Relaxed crystal structures

Rh2CuSn (Fm-3m), relaxed in PBE:
{"group": "Fm-3m", "cell": {"a": 6.215}, "sites": [["Rh", "8c", 0.25, 0.25, 0.25], ["Cu", "4a", 0, 0, 0], ["Sn", "4b", 0.5, 0.5, 0.5]]}

Ni2TiSn (Fm-3m), relaxed in PBE:
{"group": "Fm-3m", "cell": {"a": 6.124}, "sites": [["Ni", "8c", 0.25, 0.25, 0.25], ["Ti", "4a", 0, 0, 0], ["Sn", "4b", 0.5, 0.5, 0.5]]}

Ti2NbAl (Fm-3m), relaxed in PBE:
{"group": "Fm-3m", "cell": {"a": 6.462}, "sites": [["Ti", "8c", 0.25, 0.25, 0.25], ["Nb", "4a", 0, 0, 0], ["Al", "4b", 0.5, 0.5, 0.5]]}

Ti2VAl (Fm-3m), relaxed in PBE:
{"group": "Fm-3m", "cell": {"a": 6.331}, "sites": [["Ti", "8c", 0.25, 0.25, 0.25], ["V", "4a", 0, 0, 0], ["Al", "4b", 0.5, 0.5, 0.5]]}

Sc2RuAl (Fm-3m), relaxed in PBE:
{"group": "Fm-3m", "cell": {"a": 6.59}, "sites": [["Sc", "8c", 0.25, 0.25, 0.25], ["Ru", "4a", 0, 0, 0], ["Al", "4b", 0.5, 0.5, 0.5]]}

Sc2RuAl (P4/mmm), relaxed in PBE:
{"group": "P4/mmm", "cell": {"a": 3.304, "c": 6.625}, "sites": [["Ru", "1a", 0, 0, 0], ["Al", "1b", 0, 0, 0.5], ["Sc", "2h", 0.5, 0.5, 0.2277]]}

Sc2RuSi (Fm-3m), relaxed in PBE:
{"group": "Fm-3m", "cell": {"a": 6.482}, "sites": [["Sc", "8c", 0.25, 0.25, 0.25], ["Ru", "4a", 0, 0, 0], ["Si", "4b", 0.5, 0.5, 0.5]]}

Sc2CoNi (Fm-3m), relaxed in PBE:
{"group": "Fm-3m", "cell": {"a": 6.287}, "sites": [["Sc", "8c", 0.25, 0.25, 0.25], ["Co", "4a", 0, 0, 0], ["Ni", "4b", 0.5, 0.5, 0.5]]}
